Relaxed structures: Pm-3m ZrRh3(100) on F-43m GaSb(100)

5 cells of ZrRh3(100) on 4 of GaSb(100), with [02-1] along [01-1]; the film is strained by −1.5% and −1.5% in the plane and +1.6% along its normal. The learned potential PET-MAD placed the film on the substrate, for up to three pairs of terminations. DFT then relaxed up to 6 Å on each side of the interface, with the rest of the substrate held and the rest of the film rigid, and the same atoms of each slab alone.

The interface (32 Ga, 45 Rh, 32 Sb and 15 Zr atoms), relaxed in r2SCAN+rVV10:
124
Lattice="0 8.6404 0 -8.6404 0 0 0 0 48" pbc="T T F"
Sb -2.249 0.001 6.608
Sb -6.569 4.321 6.608
Ga -2.153 1.584 8.596
Ga -6.476 2.728 8.593
Ga -6.473 5.904 8.596
Ga -2.156 7.048 8.593
Sb -8.637 2.159 10.017
Sb -4.316 2.17 10.013
Sb -8.636 6.491 10.013
Sb -4.317 6.479 10.017
Ga -8.618 0.004 11.568
Ga -4.343 0.006 11.557
Ga -4.298 4.324 11.568
Ga -0.023 4.326 11.557
Sb -6.48 0 13.097
Sb -2.16 0 13.097
Sb -6.48 4.32 13.097
Sb -2.16 4.32 13.097
Ga -6.48 2.16 14.624
Ga -2.16 2.16 14.624
Ga -6.48 6.48 14.624
Ga -2.16 6.48 14.624
Sb -4.32 2.16 16.152
Sb 0 2.16 16.152
Sb -4.32 6.48 16.152
Sb 0 6.48 16.152
Ga -4.32 0 17.679
Ga 0 0 17.679
Ga -4.32 4.32 17.679
Ga 0 4.32 17.679
Sb -6.48 0 19.207
Sb -2.16 0 19.207
Sb -6.48 4.32 19.207
Sb -2.16 4.32 19.207
Ga -6.48 2.16 20.734
Ga -2.16 2.16 20.734
Ga -6.48 6.48 20.734
Ga -2.16 6.48 20.734
Sb -4.32 2.16 22.262
Sb 0 2.16 22.262
Sb -4.32 6.48 22.262
Sb 0 6.48 22.262
Ga -4.32 0 23.789
Ga 0 0 23.789
Ga -4.32 4.32 23.789
Ga 0 4.32 23.789
Sb -6.48 0 25.316
Sb -2.16 0 25.316
Sb -6.48 4.32 25.316
Sb -2.16 4.32 25.316
Ga -6.19 2.142 26.864
Ga -2.457 2.173 26.877
Ga -6.77 6.5 26.864
Ga -1.864 6.467 26.878
Sb 0 2.162 27.814
Sb -4.323 6.438 27.817
Sb -4.333 2.152 28.936
Sb -8.628 6.441 28.935
Sb -2.166 4.301 29.813
Sb -6.487 8.624 29.76
Ga -7.961 3.506 29.948
Ga -5.016 5.091 29.946
Ga -0.667 0.8 29.97
Ga -3.67 7.8 29.975
Rh -4.704 0.911 31.423
Rh -3.971 3.383 31.449
Rh -8.274 7.682 31.408
Rh -0.365 5.212 31.459
Rh -7.345 1.712 31.562
Rh -1.32 2.575 31.562
Rh -3.014 6.022 31.563
Rh -5.631 6.885 31.559
Rh -6.488 4.298 31.671
Rh -2.166 8.619 31.658
Zr -0.39 0.832 33.543
Rh -3.027 1.704 33.517
Rh -8.243 3.446 33.511
Zr -2.167 4.298 33.518
Rh -4.732 5.152 33.509
Rh -1.306 6.894 33.516
Zr -3.943 7.765 33.542
Rh -6.487 8.618 33.475
Zr -5.634 2.56 33.552
Zr -7.34 6.038 33.552
Rh -4.759 0.847 35.506
Rh -7.351 1.701 35.503
Rh -1.305 2.575 35.509
Rh -3.893 3.432 35.508
Rh -6.487 4.299 35.495
Rh -0.441 5.165 35.508
Rh -3.029 6.022 35.508
Rh -5.623 6.895 35.502
Rh -8.215 7.75 35.507
Rh -2.167 8.618 35.486
Zr -0.439 0.843 37.476
Rh -3.031 1.706 37.495
Zr -5.623 2.571 37.476
Rh -8.215 3.434 37.495
Zr -2.167 4.299 37.476
Rh -4.759 5.162 37.495
Zr -7.352 6.027 37.476
Rh -1.303 6.89 37.495
Zr -3.895 7.756 37.476
Rh -6.487 8.618 37.495
Rh -4.759 0.842 39.487
Rh -7.35 1.706 39.486
Rh -1.302 2.57 39.487
Rh -3.894 3.434 39.486
Rh -6.487 4.298 39.487
Rh -0.437 5.162 39.486
Rh -3.031 6.026 39.487
Rh -5.622 6.89 39.486
Rh -8.215 7.754 39.487
Rh -2.166 8.618 39.486
Zr -0.437 0.842 41.373
Rh -3.028 1.706 41.437
Zr -5.621 2.57 41.373
Rh -8.212 3.434 41.437
Zr -2.165 4.298 41.373
Rh -4.756 5.162 41.437
Zr -7.349 6.026 41.373
Rh -1.3 6.89 41.437
Zr -3.893 7.754 41.373
Rh -6.484 8.618 41.437

The strained slab of Pm-3m ZrRh3(100) alone (45 Rh and 15 Zr atoms), relaxed in r2SCAN+rVV10:
60
Lattice="0 8.6404 0 -8.6404 0 0 0 0 23.04" pbc="T T F"
Rh -4.759 0.841 6.586
Rh -7.351 1.705 6.586
Rh -1.303 2.569 6.586
Rh -3.895 3.433 6.586
Rh -6.487 4.298 6.586
Rh -0.439 5.162 6.586
Rh -3.031 6.026 6.586
Rh -5.623 6.889 6.586
Rh -8.215 7.754 6.586
Rh -2.167 8.618 6.586
Zr -0.439 0.842 8.471
Rh -3.031 1.706 8.527
Zr -5.623 2.57 8.471
Rh -8.216 3.434 8.527
Zr -2.167 4.298 8.471
Rh -4.759 5.162 8.527
Zr -7.351 6.026 8.471
Rh -1.303 6.89 8.527
Zr -3.895 7.754 8.471
Rh -6.487 8.618 8.527
Rh -4.759 0.842 10.475
Rh -7.351 1.706 10.475
Rh -1.303 2.57 10.475
Rh -3.895 3.433 10.475
Rh -6.488 4.298 10.475
Rh -0.439 5.162 10.475
Rh -3.031 6.026 10.475
Rh -5.623 6.89 10.475
Rh -8.216 7.754 10.475
Rh -2.167 8.618 10.475
Zr -0.439 0.843 12.451
Rh -3.031 1.705 12.469
Zr -5.624 2.571 12.451
Rh -8.216 3.433 12.469
Zr -2.167 4.299 12.451
Rh -4.759 5.161 12.469
Zr -7.352 6.027 12.451
Rh -1.303 6.889 12.469
Zr -3.896 7.755 12.451
Rh -6.488 8.617 12.469
Rh -4.759 0.841 14.462
Rh -7.35 1.705 14.461
Rh -1.303 2.569 14.462
Rh -3.894 3.433 14.461
Rh -6.487 4.297 14.462
Rh -0.438 5.161 14.461
Rh -3.031 6.026 14.462
Rh -5.622 6.889 14.461
Rh -8.215 7.754 14.462
Rh -2.166 8.617 14.461
Zr -0.437 0.841 16.348
Zr -5.621 2.569 16.348
Zr -2.165 4.297 16.348
Zr -7.349 6.025 16.348
Zr -3.893 7.753 16.348
Rh -3.028 1.705 16.412
Rh -8.212 3.433 16.412
Rh -4.756 5.162 16.412
Rh -1.3 6.89 16.412
Rh -6.484 8.618 16.412

The interface (32 Ga, 45 Rh, 32 Sb and 15 Zr atoms), relaxed in r2SCAN+rVV10:
124
Lattice="0 8.6404 0 -8.6404 0 0 0 0 48" pbc="T T F"
Ga -8.632 -0.001 7.234
Ga -4.312 4.32 7.234
Sb -6.141 0 7.349
Sb -1.821 4.32 7.349
Sb -2.484 0.003 7.353
Sb -6.805 4.323 7.353
Ga -6.482 2.159 8.956
Ga -2.161 2.16 8.959
Ga -6.481 6.48 8.959
Ga -2.162 6.48 8.956
Sb -4.321 2.171 10.53
Sb 0 2.151 10.53
Sb -4.32 6.472 10.53
Sb -0.001 6.491 10.53
Ga -4.32 0 12.049
Ga 0 0 12.049
Ga -4.32 4.32 12.049
Ga 0 4.32 12.049
Sb -6.48 0 13.576
Sb -2.16 0 13.576
Sb -6.48 4.32 13.576
Sb -2.16 4.32 13.576
Ga -6.48 2.16 15.104
Ga -2.16 2.16 15.104
Ga -6.48 6.48 15.104
Ga -2.16 6.48 15.104
Sb -4.32 2.16 16.631
Sb 0 2.16 16.631
Sb -4.32 6.48 16.631
Sb 0 6.48 16.631
Ga -4.32 0 18.159
Ga 0 0 18.159
Ga -4.32 4.32 18.159
Ga 0 4.32 18.159
Sb -6.48 0 19.686
Sb -2.16 0 19.686
Sb -6.48 4.32 19.686
Sb -2.16 4.32 19.686
Ga -6.48 2.16 21.214
Ga -2.16 2.16 21.214
Ga -6.48 6.48 21.214
Ga -2.16 6.48 21.214
Sb -4.32 2.16 22.741
Sb 0 2.16 22.741
Sb -4.32 6.48 22.741
Sb 0 6.48 22.741
Ga -4.32 0 24.268
Ga 0 0 24.268
Ga -4.32 4.32 24.268
Ga 0 4.32 24.268
Sb -6.467 0.081 25.774
Sb -2.142 4.421 25.755
Sb -2.17 8.611 25.823
Sb -6.489 4.267 25.88
Ga -2.318 2.227 27.213
Ga -6.489 6.542 27.277
Ga -1.902 6.495 27.492
Ga -6.371 2.121 27.574
Sb -0.167 2.236 28.733
Sb -4.249 6.597 28.714
Sb -4.009 3.413 29.086
Sb -8.293 7.706 29.071
Ga -4.872 0.723 29.343
Ga -0.546 5.015 29.35
Rh -3.025 1.657 30.813
Rh -5.779 2.572 30.833
Rh -4.924 5.173 30.836
Rh -1.484 6.879 30.838
Rh -0.535 0.807 30.889
Rh -2.29 4.265 30.906
Rh -7.437 5.954 30.882
Rh -6.599 8.568 30.91
Rh -8.248 3.39 30.969
Rh -3.984 7.736 30.978
Rh -4.846 0.848 32.823
Zr -4.02 3.386 32.82
Zr -0.538 5.171 32.843
Rh -3.145 5.984 32.844
Rh -8.342 7.704 32.829
Zr -7.463 1.641 32.875
Rh -1.404 2.549 32.853
Rh -6.589 4.267 32.885
Zr -5.731 6.88 32.869
Zr -2.259 8.587 32.897
Rh -0.541 0.809 34.841
Rh -3.136 1.689 34.835
Rh -5.72 2.547 34.846
Rh -8.326 3.408 34.839
Rh -2.273 4.267 34.831
Rh -4.854 5.137 34.841
Rh -7.458 5.999 34.838
Rh -1.415 6.855 34.841
Rh -4 7.734 34.83
Rh -6.589 8.593 34.837
Rh -4.864 0.814 36.829
Zr -7.456 1.68 36.81
Rh -1.407 2.542 36.829
Zr -4 3.408 36.81
Rh -6.592 4.27 36.829
Zr -0.544 5.136 36.81
Rh -3.135 5.998 36.829
Zr -5.728 6.864 36.81
Rh -8.32 7.727 36.829
Zr -2.272 8.592 36.81
Rh -0.542 0.815 38.821
Rh -3.135 1.679 38.822
Rh -5.726 2.543 38.821
Rh -8.319 3.407 38.822
Rh -2.27 4.271 38.821
Rh -4.863 5.135 38.822
Rh -7.454 5.999 38.821
Rh -1.407 6.863 38.822
Rh -3.998 7.727 38.821
Rh -6.591 8.591 38.822
Zr -7.453 1.678 40.708
Zr -3.997 3.407 40.708
Zr -0.541 5.135 40.708
Zr -5.725 6.863 40.708
Zr -2.269 8.591 40.708
Rh -4.86 0.815 40.772
Rh -1.404 2.543 40.772
Rh -6.588 4.271 40.772
Rh -3.132 5.999 40.772
Rh -8.316 7.727 40.772

The interface (32 Ga, 45 Rh, 32 Sb and 15 Zr atoms), relaxed in r2SCAN+rVV10:
124
Lattice="0 8.6404 0 -8.6404 0 0 0 0 48" pbc="T T F"
Ga -8.632 -0.001 7.082
Ga -4.312 4.32 7.082
Sb -6.141 0 7.198
Sb -2.484 0.003 7.202
Sb -6.805 4.323 7.202
Sb -1.821 4.32 7.198
Ga -6.482 2.159 8.805
Ga -2.161 2.16 8.807
Ga -6.481 6.48 8.807
Ga -2.162 6.48 8.805
Sb -4.321 2.171 10.378
Sb 0 2.151 10.379
Sb -4.32 6.472 10.379
Sb -0.001 6.491 10.378
Ga -4.32 0 11.897
Ga 0 0 11.897
Ga -4.32 4.32 11.897
Ga 0 4.32 11.897
Sb -6.48 0 13.425
Sb -2.16 0 13.425
Sb -6.48 4.32 13.425
Sb -2.16 4.32 13.425
Ga -6.48 2.16 14.952
Ga -2.16 2.16 14.952
Ga -6.48 6.48 14.952
Ga -2.16 6.48 14.952
Sb -4.32 2.16 16.48
Sb 0 2.16 16.48
Sb -4.32 6.48 16.48
Sb 0 6.48 16.48
Ga -4.32 0 18.007
Ga 0 0 18.007
Ga -4.32 4.32 18.007
Ga 0 4.32 18.007
Sb -6.48 0 19.535
Sb -2.16 0 19.535
Sb -6.48 4.32 19.535
Sb -2.16 4.32 19.535
Ga -6.48 2.16 21.062
Ga -2.16 2.16 21.062
Ga -6.48 6.48 21.062
Ga -2.16 6.48 21.062
Sb -4.32 2.16 22.589
Sb 0 2.16 22.589
Sb -4.32 6.48 22.589
Sb 0 6.48 22.589
Ga -4.32 0 24.117
Ga 0 0 24.117
Ga -4.32 4.32 24.117
Ga 0 4.32 24.117
Sb -6.469 4.329 25.531
Sb -2.16 8.576 25.624
Sb -2.155 4.323 25.695
Sb -6.492 0.099 25.755
Ga -6.562 6.43 27.099
Ga -2.015 2.094 27.172
Ga -6.501 2.366 27.296
Ga -2.337 6.473 27.325
Sb -4.19 2.107 28.642
Sb -0.064 6.024 28.662
Sb -4.657 5.557 28.896
Sb -0.344 0.776 29.032
Ga -7.945 3.369 29.126
Ga -3.507 8.092 29.241
Rh -3.739 3.533 30.892
Rh -1.928 0.014 31.123
Rh -7.231 1.784 31.065
Rh -0.167 5.075 31.061
Rh -5.279 6.947 31.082
Zr -2.676 6.062 31.242
Zr -7.901 7.706 31.203
Zr -4.622 0.922 31.317
Zr -1.214 2.618 31.286
Zr -6.22 4.355 31.305
Rh -0.203 0.855 33.092
Rh -2.828 1.744 33.12
Rh -5.412 2.626 33.127
Rh -7.998 3.45 33.134
Rh -1.948 4.336 33.144
Rh -4.49 5.207 33.115
Rh -7.098 6.044 33.108
Rh -1.028 6.909 33.093
Rh -3.637 7.791 33.119
Rh -6.271 8.63 33.122
Rh -1.926 0.01 35.115
Zr -4.53 0.867 35.122
Rh -7.124 1.735 35.128
Zr -1.067 2.593 35.123
Rh -3.662 3.468 35.13
Zr -6.251 4.329 35.13
Rh -0.2 5.184 35.128
Zr -2.787 6.063 35.126
Rh -5.384 6.916 35.127
Zr -7.981 7.782 35.124
Rh -6.251 0.007 37.104
Rh -0.203 0.872 37.104
Rh -2.795 1.735 37.104
Rh -5.388 2.6 37.104
Rh -7.979 3.463 37.104
Rh -1.931 4.328 37.104
Rh -4.523 5.191 37.104
Rh -7.116 6.056 37.104
Rh -1.067 6.92 37.104
Rh -3.659 7.784 37.104
Rh -1.932 0.008 39.097
Zr -4.523 0.873 39.076
Rh -7.116 1.736 39.097
Zr -1.067 2.601 39.076
Rh -3.66 3.464 39.097
Zr -6.251 4.33 39.076
Rh -0.204 5.192 39.097
Zr -2.795 6.058 39.076
Rh -5.388 6.92 39.097
Zr -7.979 7.786 39.076
Rh -6.247 0.003 40.964
Rh -0.202 0.871 40.965
Rh -2.791 1.731 40.964
Rh -5.386 2.599 40.965
Rh -7.975 3.459 40.964
Rh -1.93 4.327 40.965
Rh -4.519 5.188 40.964
Rh -7.114 6.055 40.965
Rh -1.063 6.916 40.964
Rh -3.658 7.783 40.965

The strained slab of Pm-3m ZrRh3(100) alone (45 Rh and 15 Zr atoms), relaxed in r2SCAN+rVV10:
60
Lattice="0 8.6404 0 -8.6404 0 0 0 0 23.04" pbc="T T F"
Rh -7.098 1.722 6.62
Rh -3.642 3.45 6.62
Rh -0.186 5.178 6.62
Rh -5.37 6.906 6.62
Rh -1.914 8.634 6.62
Zr -4.506 0.858 6.667
Zr -1.05 2.586 6.667
Zr -6.234 4.314 6.667
Zr -2.778 6.042 6.667
Zr -7.962 7.77 6.667
Rh -0.185 0.858 8.572
Rh -2.778 1.722 8.572
Rh -5.37 2.586 8.572
Rh -7.962 3.45 8.572
Rh -1.913 4.314 8.572
Rh -4.506 5.178 8.572
Rh -7.098 6.042 8.572
Rh -1.05 6.906 8.572
Rh -3.642 7.77 8.572
Rh -6.234 8.634 8.572
Zr -4.506 0.858 10.554
Rh -7.098 1.722 10.579
Zr -1.05 2.587 10.554
Rh -3.642 3.45 10.579
Zr -6.234 4.315 10.554
Rh -0.186 5.178 10.579
Zr -2.778 6.043 10.554
Rh -5.37 6.906 10.579
Zr -7.962 7.771 10.554
Rh -1.914 8.634 10.579
Rh -2.778 1.722 12.55
Rh -7.962 3.45 12.55
Rh -4.506 5.178 12.55
Rh -1.05 6.907 12.55
Rh -6.234 8.634 12.55
Rh -0.186 0.859 12.55
Rh -5.37 2.587 12.55
Rh -1.914 4.315 12.55
Rh -7.099 6.043 12.55
Rh -3.642 7.771 12.55
Zr -4.506 0.86 14.522
Rh -7.099 1.723 14.543
Zr -1.05 2.588 14.522
Rh -3.643 3.451 14.543
Zr -6.234 4.316 14.522
Rh -0.187 5.179 14.543
Zr -2.778 6.045 14.522
Rh -5.371 6.907 14.543
Zr -7.962 7.773 14.522
Rh -1.915 8.635 14.543
Rh -0.185 0.858 16.411
Rh -2.774 1.718 16.41
Rh -5.369 2.586 16.411
Rh -7.958 3.446 16.41
Rh -1.913 4.314 16.411
Rh -4.502 5.174 16.41
Rh -7.097 6.042 16.411
Rh -1.046 6.902 16.41
Rh -3.641 7.77 16.411
Rh -6.23 8.631 16.41
